Relaxed structures: amorphous Al0.5Si0.5O0.7N0.7 on 4H-SiC

The learned potential PET-MAD made the insulator by melting and quenching. DFT then relaxed each cell, the stacks only partly.

A periodic stack with two interfaces, and hydrogen caps where the channel is cut (Al26C120H24N42O40Si146), relaxed in r2SCAN:
398
Lattice="9.2284 5.328 0 -9.2284 5.328 0 0 0 46.3582" pbc="T T T"
Si 1.561 2.573 0.034
Si 0.021 10.636 0.016
Si -6.112 5.282 0.144
Si 6.075 5.356 0.059
Si 1.548 7.978 0.061
Si 4.616 7.979 0.072
C -1.549 4.388 0.479
C 1.534 4.403 0.502
C -3.096 7.076 0.516
C 0.002 1.747 0.64
C 7.673 4.441 0.574
C -0.017 7.078 0.635
C 3.08 7.062 0.639
C -3.076 1.779 0.681
C -4.596 4.405 0.707
C 4.575 4.415 0.664
C -6.13 7.08 0.677
C 1.534 9.753 0.679
Si -3.074 1.779 2.534
Si -0.002 1.768 2.52
Si -1.541 4.431 2.456
Si 1.542 4.436 2.474
Si 4.599 4.435 2.522
Si 7.69 4.44 2.495
Si -6.142 7.106 2.533
Si -3.081 7.097 2.463
Si -0.01 7.097 2.502
Si 3.079 7.087 2.522
Si 1.531 9.766 2.542
Si -4.605 4.434 2.553
C -1.538 0.888 3.142
C 1.538 0.888 3.142
C -6.152 3.552 3.142
C -3.076 3.552 3.142
C 0 3.552 3.142
C 3.076 3.552 3.142
C 6.152 3.552 3.142
C -4.614 6.216 3.142
C -1.538 6.216 3.142
C 1.538 6.216 3.142
C 4.614 6.216 3.142
C 0 8.88 3.142
Si -1.538 0.888 5.036
Si 1.538 0.888 5.036
Si -6.152 3.552 5.036
Si -3.076 3.552 5.036
Si 0 3.552 5.036
Si 3.076 3.552 5.036
Si 6.152 3.552 5.036
Si -4.614 6.216 5.036
Si -1.538 6.216 5.036
Si 1.538 6.216 5.036
Si 4.614 6.216 5.036
Si 0 8.88 5.036
C -3.076 1.776 5.666
C 0 1.776 5.666
C 3.076 1.776 5.666
C -7.69 4.44 5.666
C -4.614 4.44 5.666
C -1.538 4.44 5.666
C 1.538 4.44 5.666
C 4.614 4.44 5.666
C 7.69 4.44 5.666
C -3.076 7.104 5.666
C 0 7.104 5.666
C 3.076 7.104 5.666
Si -3.076 1.776 7.554
Si 0 1.776 7.554
Si 3.076 1.776 7.554
Si -7.69 4.44 7.554
Si -4.614 4.44 7.554
Si -1.538 4.44 7.554
Si 1.538 4.44 7.554
Si 4.614 4.44 7.554
Si 7.69 4.44 7.554
Si -3.076 7.104 7.554
Si 0 7.104 7.554
Si 3.076 7.104 7.554
C 0 0 8.178
C -4.614 2.664 8.178
C -1.538 2.664 8.178
C 1.538 2.664 8.178
C 4.614 2.664 8.178
C -6.152 5.328 8.178
C -3.076 5.328 8.178
C 0 5.328 8.178
C 3.076 5.328 8.178
C 6.152 5.328 8.178
C -1.538 7.992 8.178
C 1.538 7.992 8.178
Si 0 0 10.071
Si -4.614 2.664 10.071
Si -1.538 2.664 10.071
Si 1.538 2.664 10.071
Si 4.614 2.664 10.071
Si -6.152 5.328 10.071
Si -3.076 5.328 10.071
Si 0 5.328 10.071
Si 3.076 5.328 10.071
Si 6.152 5.328 10.071
Si -1.538 7.992 10.071
Si 1.538 7.992 10.071
C -3.076 1.776 10.702
C 0 1.776 10.702
C 3.076 1.776 10.702
C -7.69 4.44 10.702
C -4.614 4.44 10.702
C -1.538 4.44 10.702
C 1.538 4.44 10.702
C 4.614 4.44 10.702
C 7.69 4.44 10.702
C -3.076 7.104 10.702
C 0 7.104 10.702
C 3.076 7.104 10.702
H -3.076 1.776 11.772
H 0 1.776 11.772
H 3.076 1.776 11.772
H -7.69 4.44 11.772
H -4.614 4.44 11.772
H -1.538 4.44 11.772
H 1.538 4.44 11.772
H 4.614 4.44 11.772
H 7.69 4.44 11.772
H -3.076 7.104 11.772
H 0 7.104 11.772
H 3.076 7.104 11.772
H -3.076 1.776 15.632
H 0 1.776 15.632
H 3.076 1.776 15.632
H -7.69 4.44 15.632
H -4.614 4.44 15.632
H -1.538 4.44 15.632
H 1.538 4.44 15.632
H 4.614 4.44 15.632
H 7.69 4.44 15.632
H -3.076 7.104 15.632
H 0 7.104 15.632
H 3.076 7.104 15.632
C -3.076 1.776 16.702
C 0 1.776 16.702
C 3.076 1.776 16.702
C -7.69 4.44 16.702
C -4.614 4.44 16.702
C -1.538 4.44 16.702
C 1.538 4.44 16.702
C 4.614 4.44 16.702
C 7.69 4.44 16.702
C -3.076 7.104 16.702
C 0 7.104 16.702
C 3.076 7.104 16.702
Si 0 0 17.333
Si -4.614 2.664 17.333
Si -1.538 2.664 17.333
Si 1.538 2.664 17.333
Si 4.614 2.664 17.333
Si -6.152 5.328 17.333
Si -3.076 5.328 17.333
Si 0 5.328 17.333
Si 3.076 5.328 17.333
Si 6.152 5.328 17.333
Si -1.538 7.992 17.333
Si 1.538 7.992 17.333
C 0 0 19.227
C -4.614 2.664 19.227
C -1.538 2.664 19.227
C 1.538 2.664 19.227
C 4.614 2.664 19.227
C -6.152 5.328 19.227
C -3.076 5.328 19.227
C 0 5.328 19.227
C 3.076 5.328 19.227
C 6.152 5.328 19.227
C -1.538 7.992 19.227
C 1.538 7.992 19.227
Si -3.076 1.776 19.85
Si 0 1.776 19.85
Si 3.076 1.776 19.85
Si -7.69 4.44 19.85
Si -4.614 4.44 19.85
Si -1.538 4.44 19.85
Si 1.538 4.44 19.85
Si 4.614 4.44 19.85
Si 7.69 4.44 19.85
Si -3.076 7.104 19.85
Si 0 7.104 19.85
Si 3.076 7.104 19.85
C -3.076 1.776 21.738
C 0 1.776 21.738
C 3.076 1.776 21.738
C -7.69 4.44 21.738
C -4.614 4.44 21.738
C -1.538 4.44 21.738
C 1.538 4.44 21.738
C 4.614 4.44 21.738
C 7.69 4.44 21.738
C -3.076 7.104 21.738
C 0 7.104 21.738
C 3.076 7.104 21.738
Si -1.538 0.888 22.368
Si 1.538 0.888 22.368
Si -6.152 3.552 22.368
Si -3.076 3.552 22.368
Si 0 3.552 22.368
Si 3.076 3.552 22.368
Si 6.152 3.552 22.368
Si -4.614 6.216 22.368
Si -1.538 6.216 22.368
Si 1.538 6.216 22.368
Si 4.614 6.216 22.368
Si 0 8.88 22.368
C -1.538 0.888 24.262
C 1.538 0.888 24.262
C -6.152 3.552 24.262
C -3.076 3.552 24.262
C 0 3.552 24.262
C 3.076 3.552 24.262
C 6.152 3.552 24.262
C -4.614 6.216 24.262
C -1.538 6.216 24.262
C 1.538 6.216 24.262
C 4.614 6.216 24.262
C 0 8.88 24.262
Si 7.694 4.445 24.85
Si -3.078 7.11 24.848
Si -3.072 1.781 24.886
Si -0.003 1.779 24.896
Si 3.067 1.776 24.945
Si -7.68 4.439 24.928
Si -1.532 4.448 24.876
Si 1.551 4.434 24.895
Si 4.611 4.438 24.882
Si -4.627 4.457 24.925
Si 0.002 7.102 24.879
Si 3.08 7.106 24.887
C 7.703 4.463 26.703
C -3.077 7.14 26.684
C -3.072 1.805 26.765
C -0.012 1.795 26.793
C 1.579 4.447 26.814
C 4.618 4.439 26.779
C -1.51 4.473 26.762
C 0.008 7.112 26.757
C 3.099 7.123 26.757
C 3.053 1.799 26.911
C -7.679 4.447 26.859
C -4.625 4.5 26.868
Si 6.164 5.341 27.346
Si 9.209 5.33 27.325
Si -3.038 5.403 27.336
Si 0.043 5.353 27.337
Si -1.53 8.016 27.306
Si -4.612 2.696 27.385
Si -1.555 2.705 27.424
Si 3.136 5.365 27.372
Si -4.585 7.993 27.418
Si 1.486 2.683 27.528
Si 1.549 7.968 27.488
Si -6.191 5.362 27.632
O -4.552 2.708 29.005
N 6.233 5.218 29.029
O 9.08 5.285 29.05
O -2.897 5.698 28.95
N -1.65 8.138 29.009
N -1.579 2.977 29.132
O 0.35 5.185 29.058
O 3.201 5.443 29.134
N 1.554 7.721 29.127
O -4.358 7.887 29.06
N 1.13 2.588 29.297
N -6.449 5.489 29.433
Si 7.609 4.405 29.681
Si 1.692 6.239 29.738
Si -2.945 7.199 29.667
Si 1.248 0.939 29.949
Si -0.231 3.669 29.92
Al -3.162 2.94 30.026
Al 4.86 5.506 30.197
Al -5.307 4.924 30.866
O -3.638 4.296 31.043
O 5.715 6.869 31.017
N 7.488 4.344 31.304
O 1.79 5.885 31.263
N -2.934 6.994 31.317
N -0.678 4.364 31.41
N 0.728 0.831 31.502
Al -2.315 5.296 31.811
N 4.765 4.872 32.068
Al 8.454 5.417 32.332
Al -2.782 8.562 32.336
Al 0.695 5.142 32.44
N -5.77 4.974 32.625
Si 5.627 6.447 32.623
Si 3.601 3.959 32.877
Al -7.541 5.434 32.865
N 1.997 4.012 33.23
O 4.591 7.485 33.222
O 4.431 2.641 33.299
N 7.149 6.352 33.351
N 0.452 9.594 33.454
O -2.515 5.619 33.617
N 0.104 6.428 33.582
Al -5.43 6.394 33.812
O 2.044 1.455 34.034
N -1.949 8.445 34.02
Al -5.026 3.561 34.202
Si -1.431 6.789 34.202
Al 1.118 7.848 34.164
Si 1.478 2.945 34.552
O -0.122 2.87 34.693
Al -1.692 2.105 34.802
Si -0.621 9.351 34.751
O 2.716 8.085 34.86
N -5.05 5.376 35.229
N -3.149 3.339 35.304
Al -3.202 5.208 35.522
O 8.59 5.416 35.622
O 2.355 3.378 35.807
O -1.93 6.479 35.793
N 0.207 8.223 35.776
O -2.156 1.411 36.724
Al 2.616 7.961 36.672
Si -3.407 2.543 36.827
Si -5.578 5.558 36.934
Al -1.057 7.729 36.934
N 4.317 7.215 37.041
Si 8.133 5.495 37.207
O -6.386 4.214 37.297
O -3.905 5.689 37.305
Al 2.528 3.249 37.571
O 1.888 6.485 37.727
N -6.494 6.72 37.804
N -1.763 9.307 37.771
O -2.734 3.536 37.967
Al 3.642 5.878 37.959
O -0.888 6.298 38.042
N 0.811 3.968 38.175
N 4.031 4.187 38.202
N -0.029 0.623 38.535
Si 0.625 5.588 38.505
Al -2.651 5.981 38.481
Al 5.715 3.835 38.841
Si -7.434 6.134 39.132
Al 0 2.655 39.196
O -3.091 7.466 39.34
Si -2.832 3.435 39.61
Al -1.017 9.842 39.603
O -4.182 2.711 39.94
O -2.853 5.059 39.965
O -1.45 2.842 40.099
O -6.687 4.995 40.059
O 0.607 6.04 40.065
N 1.38 2.075 40.215
N 6.477 4.907 40.151
O 0.046 8.646 40.268
Al -3.322 6.582 40.915
Si 0.907 7.426 40.919
O 2.503 7.543 40.891
O -4.994 6.654 41.156
Al 4.117 7.903 41.386
Si -5.946 5.415 41.496
Si 6.065 5.334 41.723
Si 1.402 2.183 41.878
N -5.094 4.183 42.336
N 5.045 6.613 42.301
O -2.331 6.671 42.253
O 2.367 3.42 42.491
O 5.044 4.061 42.45
N -7.184 6.044 42.488
O -0.087 2.117 42.588
N 0.464 7.237 42.593
N 7.466 5.151 42.754
Si 3.629 3.822 43.438
Al -1.166 6.522 43.454
Si -0.916 1.077 43.559
Al 0.126 8.819 43.836
Al 6.247 3.824 43.894
Si 1.397 6.46 43.936
Si -4.764 4.299 44.004
Si 4.739 6.495 43.964
Si -7.341 6.016 44.139
N 3.076 5.508 44.269
N -8.966 5.333 44.533
N 0.054 5.514 44.512
N -1.514 8.106 44.541
N 4.534 2.926 44.564
O -3.384 5.08 44.634
O -1.489 2.147 44.689
N -4.629 2.708 44.698
N 1.53 7.966 44.732
O 1.685 2.195 44.789
N -6.041 5.185 44.794
N 5.794 5.447 44.766
Si -0.018 5.317 46.23
Si -1.54 2.553 46.291
Si 4.568 2.676 46.263
Si -3.129 5.268 46.28
Si 3.087 5.311 46.298
Si -1.537 7.976 46.299

A periodic stack with two interfaces, and hydrogen caps where the channel is cut (Al26C120H24N42O40Si146), relaxed in r2SCAN:
398
Lattice="9.2284 5.328 0 -9.2284 5.328 0 0 0 45.535" pbc="T T T"
Si -4.507 2.643 0.048
Si 1.542 2.618 0
Si 3.062 5.308 0.001
Si 6.121 5.306 0.028
Si 1.581 7.971 0.05
Si -1.536 7.977 0.092
C 0.034 1.733 0.624
C -4.605 4.421 0.592
C -1.527 4.413 0.592
C 1.533 4.402 0.6
C 4.597 4.397 0.644
C -6.149 7.036 0.552
C -3.098 7.092 0.637
C 0.029 7.082 0.642
C 3.134 7.085 0.618
C 1.555 9.749 0.619
C -1.537 9.758 0.614
C 6.204 7.071 0.69
Si -3.065 1.771 2.539
Si 0.006 1.769 2.51
Si -7.684 4.443 2.506
Si -4.615 4.44 2.499
Si -1.537 4.434 2.489
Si 1.531 4.432 2.505
Si 4.613 4.429 2.519
Si 7.691 4.441 2.513
Si -6.152 7.084 2.491
Si -3.086 7.101 2.516
Si 0.007 7.097 2.519
Si 3.092 7.099 2.513
C -1.538 0.888 3.142
C 1.538 0.888 3.142
C -6.152 3.552 3.142
C -3.076 3.552 3.142
C 0 3.552 3.142
C 3.076 3.552 3.142
C 6.152 3.552 3.142
C -4.614 6.216 3.142
C -1.538 6.216 3.142
C 1.538 6.216 3.142
C 4.614 6.216 3.142
C 0 8.88 3.142
Si -1.538 0.888 5.036
Si 1.538 0.888 5.036
Si -6.152 3.552 5.036
Si -3.076 3.552 5.036
Si 0 3.552 5.036
Si 3.076 3.552 5.036
Si 6.152 3.552 5.036
Si -4.614 6.216 5.036
Si -1.538 6.216 5.036
Si 1.538 6.216 5.036
Si 4.614 6.216 5.036
Si 0 8.88 5.036
C -3.076 1.776 5.666
C 0 1.776 5.666
C 3.076 1.776 5.666
C -7.69 4.44 5.666
C -4.614 4.44 5.666
C -1.538 4.44 5.666
C 1.538 4.44 5.666
C 4.614 4.44 5.666
C 7.69 4.44 5.666
C -3.076 7.104 5.666
C 0 7.104 5.666
C 3.076 7.104 5.666
Si -3.076 1.776 7.554
Si 0 1.776 7.554
Si 3.076 1.776 7.554
Si -7.69 4.44 7.554
Si -4.614 4.44 7.554
Si -1.538 4.44 7.554
Si 1.538 4.44 7.554
Si 4.614 4.44 7.554
Si 7.69 4.44 7.554
Si -3.076 7.104 7.554
Si 0 7.104 7.554
Si 3.076 7.104 7.554
C 0 0 8.178
C -4.614 2.664 8.178
C -1.538 2.664 8.178
C 1.538 2.664 8.178
C 4.614 2.664 8.178
C -6.152 5.328 8.178
C -3.076 5.328 8.178
C 0 5.328 8.178
C 3.076 5.328 8.178
C 6.152 5.328 8.178
C -1.538 7.992 8.178
C 1.538 7.992 8.178
Si 0 0 10.071
Si -4.614 2.664 10.071
Si -1.538 2.664 10.071
Si 1.538 2.664 10.071
Si 4.614 2.664 10.071
Si -6.152 5.328 10.071
Si -3.076 5.328 10.071
Si 0 5.328 10.071
Si 3.076 5.328 10.071
Si 6.152 5.328 10.071
Si -1.538 7.992 10.071
Si 1.538 7.992 10.071
C -3.076 1.776 10.702
C 0 1.776 10.702
C 3.076 1.776 10.702
C -7.69 4.44 10.702
C -4.614 4.44 10.702
C -1.538 4.44 10.702
C 1.538 4.44 10.702
C 4.614 4.44 10.702
C 7.69 4.44 10.702
C -3.076 7.104 10.702
C 0 7.104 10.702
C 3.076 7.104 10.702
H -3.076 1.776 11.772
H 0 1.776 11.772
H 3.076 1.776 11.772
H -7.69 4.44 11.772
H -4.614 4.44 11.772
H -1.538 4.44 11.772
H 1.538 4.44 11.772
H 4.614 4.44 11.772
H 7.69 4.44 11.772
H -3.076 7.104 11.772
H 0 7.104 11.772
H 3.076 7.104 11.772
H -3.076 1.776 15.632
H 0 1.776 15.632
H 3.076 1.776 15.632
H -7.69 4.44 15.632
H -4.614 4.44 15.632
H -1.538 4.44 15.632
H 1.538 4.44 15.632
H 4.614 4.44 15.632
H 7.69 4.44 15.632
H -3.076 7.104 15.632
H 0 7.104 15.632
H 3.076 7.104 15.632
C -3.076 1.776 16.702
C 0 1.776 16.702
C 3.076 1.776 16.702
C -7.69 4.44 16.702
C -4.614 4.44 16.702
C -1.538 4.44 16.702
C 1.538 4.44 16.702
C 4.614 4.44 16.702
C 7.69 4.44 16.702
C -3.076 7.104 16.702
C 0 7.104 16.702
C 3.076 7.104 16.702
Si 0 0 17.333
Si -4.614 2.664 17.333
Si -1.538 2.664 17.333
Si 1.538 2.664 17.333
Si 4.614 2.664 17.333
Si -6.152 5.328 17.333
Si -3.076 5.328 17.333
Si 0 5.328 17.333
Si 3.076 5.328 17.333
Si 6.152 5.328 17.333
Si -1.538 7.992 17.333
Si 1.538 7.992 17.333
C 0 0 19.227
C -4.614 2.664 19.227
C -1.538 2.664 19.227
C 1.538 2.664 19.227
C 4.614 2.664 19.227
C -6.152 5.328 19.227
C -3.076 5.328 19.227
C 0 5.328 19.227
C 3.076 5.328 19.227
C 6.152 5.328 19.227
C -1.538 7.992 19.227
C 1.538 7.992 19.227
Si -3.076 1.776 19.85
Si 0 1.776 19.85
Si 3.076 1.776 19.85
Si -7.69 4.44 19.85
Si -4.614 4.44 19.85
Si -1.538 4.44 19.85
Si 1.538 4.44 19.85
Si 4.614 4.44 19.85
Si 7.69 4.44 19.85
Si -3.076 7.104 19.85
Si 0 7.104 19.85
Si 3.076 7.104 19.85
C -3.076 1.776 21.738
C 0 1.776 21.738
C 3.076 1.776 21.738
C -7.69 4.44 21.738
C -4.614 4.44 21.738
C -1.538 4.44 21.738
C 1.538 4.44 21.738
C 4.614 4.44 21.738
C 7.69 4.44 21.738
C -3.076 7.104 21.738
C 0 7.104 21.738
C 3.076 7.104 21.738
Si -1.538 0.888 22.369
Si 1.538 0.888 22.369
Si -6.152 3.552 22.369
Si -3.076 3.552 22.369
Si 0 3.552 22.369
Si 3.076 3.552 22.369
Si 6.152 3.552 22.369
Si -4.614 6.216 22.369
Si -1.538 6.216 22.369
Si 1.538 6.216 22.369
Si 4.614 6.216 22.369
Si 0 8.88 22.369
C -1.538 0.888 24.262
C 1.538 0.888 24.262
C -6.152 3.552 24.262
C -3.076 3.552 24.262
C 0 3.552 24.262
C 3.076 3.552 24.262
C 6.152 3.552 24.262
C -4.614 6.216 24.262
C -1.538 6.216 24.262
C 1.538 6.216 24.262
C 4.614 6.216 24.262
C 0 8.88 24.262
Si -3.083 7.098 24.843
Si -3.073 1.779 24.889
Si -0.004 1.778 24.909
Si -7.699 4.448 24.939
Si -4.624 4.447 24.881
Si -1.536 4.443 24.876
Si 1.545 4.443 24.88
Si 4.609 4.444 24.889
Si 7.697 4.448 24.918
Si -6.15 7.104 24.864
Si -0.004 7.107 24.894
Si 3.066 7.105 24.933
C 3.075 1.799 26.725
C -4.649 4.471 26.746
C -1.537 4.47 26.738
C -3.104 7.103 26.689
C -3.082 1.794 26.763
C -0.009 1.81 26.819
C 1.553 4.46 26.757
C 4.602 4.457 26.796
C 7.683 4.465 26.85
C -0.025 7.122 26.788
C -7.723 4.476 26.877
C 3.04 7.12 26.919
Si 1.557 2.689 27.322
Si -3.088 5.332 27.325
Si -4.616 7.984 27.32
Si -1.595 7.978 27.343
Si -4.608 2.714 27.38
Si -1.551 2.724 27.43
Si 0.006 5.333 27.385
Si 6.127 5.362 27.394
Si 3.07 5.312 27.48
Si -6.162 5.385 27.467
Si 1.456 8.032 27.487
Si -0.04 0.075 27.581
O -1.895 7.79 28.944
O 1.702 2.718 29.007
O -4.388 2.899 28.977
O 0.193 5.294 28.981
N -1.633 2.861 29.14
N -3.105 5.333 29.079
O 6.014 5.328 29.065
N -4.565 7.876 29.105
O 1.201 8.149 29.137
O 3.115 5.083 29.18
N -6.269 5.673 29.155
N -0.137 0.311 29.352
Si -3.115 6.934 29.639
Si -3.103 3.668 29.696
Si 3.039 1.958 29.886
Al 4.681 4.327 30.105
Al -0.086 2.377 30.239
Al 1.408 4.955 30.163
Al -7.719 5.223 30.187
Al 7.375 5.716 30.332
Si 0.766 7.855 30.702
O 3.477 3.235 31.067
O -0.727 8.366 31.089
O 2 1.349 31.167
O 0.888 3.604 31.221
O -2.998 7.197 31.232
N -3.397 3.48 31.314
N 1.301 6.386 31.29
O 1.54 9.217 31.39
N -1.176 1.633 31.542
N 6.129 4.62 31.455
Si -2.19 8.505 31.849
Si -2.137 2.805 32.254
N 3.85 6.542 32.322
Al 2.239 2.883 32.374
Al -4.712 2.936 32.511
Si 2.245 6.244 32.728
Al 5.387 5.724 32.902
O -1.454 4.116 32.99
Al 1.745 9.286 33.186
N -5.711 4.2 33.42
O 2.271 4.622 33.441
O -1.824 8.499 33.385
N -3.197 2.165 33.49
O -3.617 5.881 33.648
N 1.52 7.463 33.751
N 2.895 1.718 33.852
Si -2.178 5.185 33.963
Si -5.208 5.668 34.055
Al -0.405 7.896 34.18
O 5.354 5.059 34.496
N -1.022 6.207 34.54
N 0.56 9.606 34.676
Si -2.661 2.494 35.061
O -1.305 1.692 35.252
O -2.71 4.164 35.291
Al 2.451 4.565 35.289
Al -0.067 0.496 35.538
Al 1.783 8.237 35.463
Si 2.817 1.74 35.582
O 0.837 4.534 35.874
N -5.3 5.745 35.897
Si -0.219 5.734 35.95
Si 5.003 5.667 35.93
O 3.388 5.859 36.001
O 3.422 3.205 36.112
O 5.431 7.321 36.217
N 1.327 1.417 36.327
N 0.533 7.218 36.403
Al -3.361 5.476 36.721
O -1.414 5.514 37.04
N 5.801 4.794 37.107
O -3.259 7.2 37.083
N 2.616 8.556 37.181
Al 4.86 3.196 37.385
O 8.58 5.695 37.459
Al -5.995 5.002 37.65
Si 1.276 7.655 37.842
Al 4.354 7.967 37.814
Si 0.817 1.237 37.934
N -4.223 4.417 38.065
Si 7.199 4.868 38.061
Al -1.495 7.027 38.126
O -1.542 8.743 38.373
O 4.013 3.205 38.896
N -7.202 5.76 38.862
N 0.413 7.264 39.128
N 0.59 2.419 39.16
N -2.239 5.979 39.339
N 4.341 7.068 39.342
N -2.15 3.178 39.445
Si -3.187 4.596 39.499
O 6.82 5.507 39.537
Al 6.048 7.076 39.948
Si -0.584 3.261 39.982
Si 1.661 1.441 40.293
Si 4.181 3.156 40.507
Si -2.712 6.504 40.848
Al 0.407 7.608 40.9
N -3.443 8.023 40.95
Al 6.308 4.469 41.018
Al 3.535 6.649 40.989
N -3.697 5.07 41.096
N 2.957 2.145 41.18
N 4.359 4.788 41.307
N -0.034 3.849 41.45
O 1.52 6.221 41.461
N 0.523 1.1 41.567
N -1.108 6.549 41.719
O 6.207 6.944 41.676
N 1.028 9.083 41.729
O 7.742 4.525 41.886
N 3.67 8.233 41.957
Si 0.252 5.373 42.104
Si -0.013 10.284 42.246
Al 0.049 2.46 42.734
Al -4.344 4.314 42.655
Si 2.372 8.887 42.743
Al -6.231 6.986 42.974
Al 4.408 4.544 43.163
Si 6.311 6.982 43.273
Si -1.63 6.326 43.369
N -6.085 5.134 43.565
N -1.448 2.336 43.803
O 1.54 2.484 43.832
O 4.304 2.762 43.821
N -3.041 5.444 43.755
N -0.145 5.432 43.774
O 3.009 5.221 43.922
N 5.86 5.456 43.879
O 0.081 10.538 43.884
O -4.029 2.787 43.961
O -1.597 7.823 44.007
O 1.741 8.03 43.988
Si -6.142 5.232 45.409
Si -1.49 2.609 45.516
Si -3.074 5.315 45.478
Si 0.018 5.306 45.496
Si -4.637 7.969 45.525
Si 0.013 10.605 45.506
